Relaxed point defects in ZnBeSe2 (Pmc21)

Each is one defect in a periodic cell, named by the atoms that it adds and removes. Nearby atoms may have rearranged, and its site needn't be the most stable one. Unless it was free, the lattice is the bulk crystal's, which may come from another functional.

Zn in place of one Se atom (Be32Se63Zn33, charge +1, atomic moments summing to 0.5 μB), relaxed in r2SCAN:
128
Lattice="-7.6061 0 6.2823 7.6061 0 6.2823 0 26.5962 0" pbc="T T T"
Zn 0 20.778 0.026
Se -1.886 4.696 2.21
Se 1.887 4.696 2.211
Se 0 8.115 2.231
Se 0 14.268 2.226
Se -1.906 17.756 2.253
Se 1.905 17.756 2.253
Se -1.906 11.165 2.448
Se 1.906 11.165 2.449
Se -1.967 23.937 2.408
Se 1.966 23.938 2.408
Zn 0 0.795 2.486
Se -0.001 20.844 2.472
Zn -1.785 2.513 3.129
Zn 1.781 2.512 3.129
Be -1.906 9.038 3.092
Be 1.907 9.038 3.091
Be 0 12.227 3.112
Zn -1.904 15.469 3.137
Zn 1.904 15.469 3.137
Be 0 18.688 3.105
Zn -0.001 25.053 3.125
Zn 0 5.89 3.164
Be -1.921 21.842 3.175
Be 1.92 21.843 3.175
Zn -3.794 25.316 3.175
Zn 3.793 25.317 3.175
Se -5.701 8.837 5.378
Se -1.9 8.836 5.379
Se 1.901 8.837 5.378
Se 5.701 8.836 5.379
Se -3.803 12.333 5.366
Se 0 12.333 5.364
Se 3.802 12.333 5.366
Se -3.804 18.522 5.394
Se 0 18.522 5.395
Se 3.804 18.522 5.394
Se -5.708 21.988 5.382
Se -1.903 21.98 5.398
Se 1.903 21.98 5.398
Se 5.708 21.988 5.382
Se -1.883 2.551 5.539
Se 1.882 2.551 5.539
Se 0 25.548 5.507
Se -5.67 2.585 5.567
Se 5.67 2.585 5.567
Se -3.795 5.733 5.585
Se 0 5.735 5.6
Se 3.795 5.733 5.585
Se -5.706 15.444 5.597
Se -1.901 15.444 5.596
Se 1.901 15.444 5.595
Se 5.706 15.444 5.597
Se -3.787 25.539 5.568
Se 3.786 25.539 5.568
Be -3.799 7.901 6.231
Be 0.001 7.904 6.237
Be 3.798 7.9 6.232
Be -5.704 17.577 6.247
Be -1.901 17.577 6.245
Be 1.9 17.577 6.245
Be 5.704 17.577 6.246
Zn -3.785 1.248 6.308
Zn 0 1.249 6.332
Zn 3.784 1.248 6.307
Be -5.709 4.731 6.269
Be -1.894 4.681 6.28
Be 1.894 4.682 6.28
Be 5.709 4.731 6.269
Zn -5.703 11.13 6.273
Zn -1.901 11.13 6.272
Zn 1.9 11.13 6.273
Zn 5.703 11.13 6.272
Be -3.803 14.381 6.255
Be 0 14.379 6.254
Be 3.802 14.381 6.255
Zn -3.809 20.777 6.307
Zn 0 20.776 6.308
Zn 3.808 20.777 6.307
Zn -5.664 24.218 6.299
Zn -1.88 24.23 6.295
Zn 1.879 24.23 6.294
Zn 5.663 24.218 6.299
Se -1.91 4.572 8.51
Se 1.91 4.572 8.51
Se -3.798 8.078 8.521
Se 0 8.06 8.524
Se 3.798 8.078 8.521
Se -3.799 14.267 8.507
Se 0 14.262 8.507
Se 3.799 14.267 8.507
Se -1.894 17.755 8.535
Se 1.893 17.755 8.535
Se 0 1.043 8.735
Se -3.96 1.071 8.712
Se 3.958 1.071 8.712
Se -1.898 11.155 8.731
Se 1.898 11.155 8.731
Se 0 20.875 8.75
Se -1.889 24.055 8.711
Se 1.888 24.055 8.711
Se -3.787 20.841 8.751
Se 3.786 20.84 8.751
Zn -1.963 2.326 9.419
Zn 1.962 2.326 9.419
Zn -3.773 5.827 9.425
Zn 0 5.79 9.401
Zn 3.773 5.828 9.425
Be -1.898 9.025 9.373
Be 1.898 9.024 9.373
Be -3.799 12.227 9.395
Be 0 12.223 9.395
Be 3.799 12.227 9.395
Zn -1.898 15.469 9.421
Zn 1.897 15.469 9.421
Be -3.792 18.686 9.389
Be -0.001 18.708 9.389
Be 3.792 18.686 9.389
Be -1.901 21.912 9.439
Be 1.9 21.912 9.438
Zn 0 25.316 9.508
Se 0 12.331 11.648
Se 0 18.524 11.677
Se 0 5.744 11.85
Se 0 25.552 11.945
Zn 0 1.317 12.337
Be 0 7.908 12.506
Be 0 14.378 12.538
